Relaxed crystal structures

Ca3Ge4 (Immm), relaxed in r2SCAN:
{"group": "Immm", "cell": {"a": 4.52, "b": 18.49, "c": 4.004}, "sites": [["Ca", "2a", 0, 0, 0], ["Ca", "4h", 0, 0.1824, 0.5], ["Ge", "4g", 0, 0.4306, 0], ["Ge", "4h", 0, 0.3474, 0.5]]}

CaGe (I41/amd), relaxed in r2SCAN:
{"group": "I4_1/amd", "origin": 1, "cell": {"a": 4.297, "c": 21.446}, "sites": [["Ca", "8e", 0, 0, 0.3077], ["Ge", "8e", 0, 0, 0.1617]]}

Ca3Ge2 (P4/mbm), relaxed in r2SCAN:
{"group": "P4/mbm", "cell": {"a": 7.802, "c": 4.398}, "sites": [["Ca", "2a", 0, 0, 0], ["Ca", "4h", 0.171, 0.671, 0.5], ["Ge", "4g", 0.384, 0.884, 0]]}

Ca5Ge4 (Pnma), relaxed in r2SCAN:
{"group": "Pnma", "cell": {"a": 7.638, "b": 15.583, "c": 7.911}, "sites": [["Ca", "4c", 0.3618, 0.25, 0.0087], ["Ca", "8d", 0.0377, 0.1003, 0.1821], ["Ca", "8d", 0.3125, 0.8786, 0.1772], ["Ge", "4c", 0.2531, 0.25, 0.3765], ["Ge", "4c", 0.981, 0.25, 0.8976], ["Ge", "8d", 0.1408, 0.9596, 0.4789]]}

CaGe (Pnma), relaxed in r2SCAN:
{"group": "Pnma", "cell": {"a": 8.454, "b": 3.998, "c": 5.817}, "sites": [["Ca", "4c", 0.18, 0.25, 0.1169], ["Ge", "4c", 0.0427, 0.25, 0.6229]]}

CaGe (Cmcm), relaxed in r2SCAN:
{"group": "Cmcm", "cell": {"a": 4.55, "b": 13.317, "c": 6.504}, "sites": [["Ca", "4c", 0, 0.4566, 0.25], ["Ca", "4c", 0, 0.7245, 0.25], ["Ge", "8f", 0, 0.0963, 0.0543]]}

CaGe (Pnma), relaxed in r2SCAN:
{"group": "Pnma", "cell": {"a": 16.851, "b": 3.994, "c": 5.834}, "sites": [["Ca", "4c", 0.2159, 0.25, 0.4627], ["Ca", "4c", 0.9647, 0.25, 0.77], ["Ge", "4c", 0.1448, 0.25, 0.9706], ["Ge", "4c", 0.8962, 0.25, 0.2805]]}
